Relaxed structures from a DFT study of the asymmetric 90° grain boundary (1 0 1)/(1 1 -2) in MnP-type RhSi

They can include metastable forms and reference structures, such as a clean host or a free molecule. Learned potentials proposed many of the starting structures, and made any amorphous part.

A form of the boundary (120 Rh and 120 Si atoms), relaxed in r2SCAN:
240
Lattice="8.9986 0 0.005 -4.2659 11.698 0.0028 -1.9577 4.3314 31.3877" pbc="T T T"
Rh 3.319 0.401 0.843
Rh 7.81 0.4 0.84
Rh 6.734 3.339 0.828
Rh 5.685 6.233 0.84
Rh 4.627 9.147 0.834
Rh 2.249 3.343 0.851
Rh 1.196 6.234 0.862
Rh 0.131 9.146 0.862
Si 1.075 1.24 1.068
Si -0.006 4.155 1.085
Si -1.053 7.068 1.1
Si -2.112 9.999 1.091
Si 4.512 2.519 1.541
Si 3.469 5.425 1.551
Si 2.409 8.32 1.554
Si 1.306 11.265 1.58
Si 6.812 1.7 2.581
Si 5.763 4.615 2.618
Si 4.721 7.54 2.622
Si 3.638 10.46 2.582
Si 1.283 2.97 3.096
Si 0.223 5.862 3.108
Si -0.871 8.798 3.117
Si -1.943 11.759 3.078
Rh 0.092 0.905 3.321
Rh 4.581 0.927 3.321
Rh -0.982 3.782 3.326
Rh 3.535 3.813 3.332
Rh -2.02 6.699 3.34
Rh 2.492 6.693 3.346
Rh -3.111 9.645 3.327
Rh 1.406 9.582 3.322
Rh 6.756 1.675 4.994
Rh 1.172 4.529 5.02
Rh 5.656 4.602 5.024
Rh 0.153 7.449 5.047
Rh 4.646 7.505 5.039
Rh 3.544 10.412 4.977
Rh -1.002 10.536 4.957
Rh 2.236 1.7 5.069
Si 1.286 11.225 5.12
Si 2.387 8.321 5.249
Si 4.495 2.529 5.274
Si 3.421 5.408 5.254
Si -0.004 0.898 5.723
Si -1.065 3.741 5.761
Si -2.113 6.66 5.756
Si -3.192 9.607 5.791
Si -0.856 8.868 6.661
Si 0.183 5.836 6.799
Si -1.911 11.75 6.845
Si 1.336 2.978 6.911
Si 5.815 1.084 7.053
Si 2.584 10.134 7.159
Si 4.717 4.26 7.313
Si 3.727 7.166 7.252
Rh 2.425 5.138 7.447
Rh 0.305 10.85 7.415
Rh 4.831 11.022 7.403
Rh 7.011 5.051 7.454
Rh 3.68 2.106 7.639
Rh 8.034 2.136 7.596
Rh 5.995 7.934 7.571
Rh 1.491 8.027 7.629
Si -0.919 7.877 8.89
Si 5.782 2.267 9.023
Rh 2.486 11.606 9.12
Rh 0.138 5.802 9.234
Rh 4.566 5.819 9.162
Rh -2.032 11.684 9.213
Si 0.166 3.314 9.356
Si 2.557 9.129 9.503
Si -4.267 12.363 9.504
Si 2.352 6.473 9.604
Rh 2.462 3.958 9.885
Rh 6.918 4.096 9.93
Rh 0.316 9.838 9.861
Rh 4.813 9.875 9.921
Si 5.79 7.712 10.039
Si 3.431 1.81 10.078
Si 4.658 4.125 10.916
Si -1.947 9.962 10.852
Rh 1.1 1.942 11.214
Rh 3.5 7.785 11.249
Rh 5.634 1.953 11.323
Rh -1.007 7.792 11.279
Si 1.475 11.185 11.445
Si -0.865 5.351 11.521
Si -1.103 2.693 11.661
Si 1.249 8.529 11.674
Rh 1.377 6.069 11.908
Rh 5.843 6.067 11.89
Rh -0.788 11.911 11.896
Rh 3.727 11.913 11.869
Si 2.336 3.877 12.221
Si 4.715 9.74 12.239
Si -3.047 11.958 12.937
Si 3.588 6.103 12.972
Rh 0.093 3.966 13.312
Rh 4.578 3.951 13.323
Rh -2.053 9.785 13.292
Rh 2.455 9.812 13.298
Si -1.937 7.326 13.545
Si 0.42 13.17 13.556
Si 6.83 4.705 13.734
Si 0.2 10.561 13.713
Rh 2.429 2.202 13.948
Rh 4.803 8.04 13.941
Rh 6.945 2.233 13.964
Rh 0.313 8.083 13.964
Si 1.3 5.911 14.302
Si 3.661 11.759 14.273
Si 0.17 2.267 15.027
Si 2.54 8.125 15.024
Rh -3.105 11.795 15.349
Rh -0.964 5.982 15.382
Rh 3.528 5.955 15.38
Rh 1.404 11.831 15.374
Si 3.646 3.484 15.598
Si -2.987 9.329 15.585
Si 5.762 6.701 15.81
Si -0.871 12.545 15.798
Rh 1.371 4.198 16.022
Rh 5.88 4.235 16.047
Rh 3.739 10.048 16.014
Rh -0.753 10.074 16.016
Si 0.235 7.905 16.371
Si 2.605 13.762 16.368
Si -0.886 4.27 17.122
Si 1.475 10.119 17.093
Rh 2.462 7.946 17.432
Rh -4.17 13.797 17.431
Rh 0.346 13.827 17.447
Rh -2.028 7.99 17.454
Si 2.575 5.469 17.683
Si -4.055 11.325 17.661
Si 2.355 2.86 17.839
Si 4.712 8.704 17.851
Rh 0.32 6.217 18.097
Rh 4.828 6.244 18.103
Rh -1.803 12.078 18.072
Rh 2.682 12.064 18.084
Si -0.813 9.927 18.423
Si 5.822 4.071 18.458
Si -1.941 6.29 19.156
Si 0.439 12.152 19.175
Rh -0.952 4.117 19.527
Rh 3.563 4.119 19.5
Rh -3.068 9.963 19.505
Rh 1.398 9.961 19.487
Si 1.526 7.5 19.721
Si 3.878 13.336 19.734
Si 3.64 10.679 19.874
Si 1.3 4.844 19.95
Rh -0.725 8.245 20.147
Rh 3.782 8.237 20.116
Rh -2.859 14.076 20.073
Rh 1.675 14.087 20.181
Si 4.722 6.067 20.544
Si -1.883 11.904 20.479
Si -0.656 14.219 21.317
Si -3.015 8.318 21.357
Rh -2.038 6.155 21.474
Rh 2.459 6.191 21.535
Rh -4.143 11.933 21.466
Rh 0.313 12.071 21.51
Si 0.423 9.557 21.791
Si 7.042 3.666 21.891
Si 0.218 6.901 21.893
Si 2.609 12.716 22.04
Rh 4.807 4.346 22.182
Rh -1.791 10.211 22.234
Rh 2.637 10.228 22.162
Rh 0.289 4.423 22.276
Si -3.007 13.763 22.373
Si 3.694 8.153 22.506
Rh 1.284 8.003 23.766
Rh -3.22 8.095 23.824
Rh -5.259 13.894 23.799
Rh -0.905 13.923 23.757
Rh 0.35 10.891 23.949
Rh -4.236 10.979 23.942
Rh -2.056 5.007 23.992
Rh 2.47 5.179 23.981
Si -0.952 8.863 24.143
Si -1.942 11.77 24.083
Si 0.191 5.895 24.237
Si -3.04 14.945 24.342
Si 1.439 13.051 24.484
Si 4.686 4.28 24.551
Si 2.592 10.193 24.597
Si 3.631 7.162 24.734
Si 5.967 6.423 25.605
Si 4.888 9.37 25.639
Si 3.84 12.288 25.635
Si 2.779 15.131 25.673
Si 0.388 7.708 26.146
Si -0.646 10.621 26.141
Si -1.72 13.501 26.122
Si 1.489 4.805 26.275
Rh 2.622 8.581 26.349
Rh 0.539 14.33 26.327
Rh 3.777 5.493 26.438
Rh -0.769 5.617 26.418
Rh -1.871 8.524 26.356
Rh -2.881 11.428 26.372
Rh 1.603 11.5 26.375
Rh -3.981 14.355 26.401
Rh 0.283 9.336 28.05
Rh 1.369 6.448 28.073
Rh 5.886 6.384 28.068
Rh 4.795 9.33 28.055
Rh -0.76 12.217 28.063
Rh 3.757 12.247 28.07
Rh -1.806 15.103 28.074
Rh 2.683 15.125 28.075
Si 4.718 4.271 28.317
Si 3.646 7.231 28.279
Si 2.552 10.168 28.288
Si 1.492 13.06 28.299
Si -0.863 5.569 28.813
Si -1.946 8.489 28.773
Si -2.988 11.414 28.777
Si -4.037 14.329 28.815
Si 1.469 4.765 29.816
Si 0.366 7.709 29.842
Si -0.694 10.604 29.844
Si -1.737 13.511 29.854
Si 4.887 6.03 30.305
Si 3.828 8.962 30.295
Si 2.781 11.874 30.31
Si 1.7 14.79 30.328
Rh 2.644 6.884 30.534
Rh 1.579 9.795 30.534
Rh 0.526 12.687 30.544
Rh -1.852 6.882 30.562
Rh -2.91 9.796 30.556
Rh -3.959 12.69 30.568
Rh -5.035 15.629 30.555
Rh -0.544 15.629 30.553
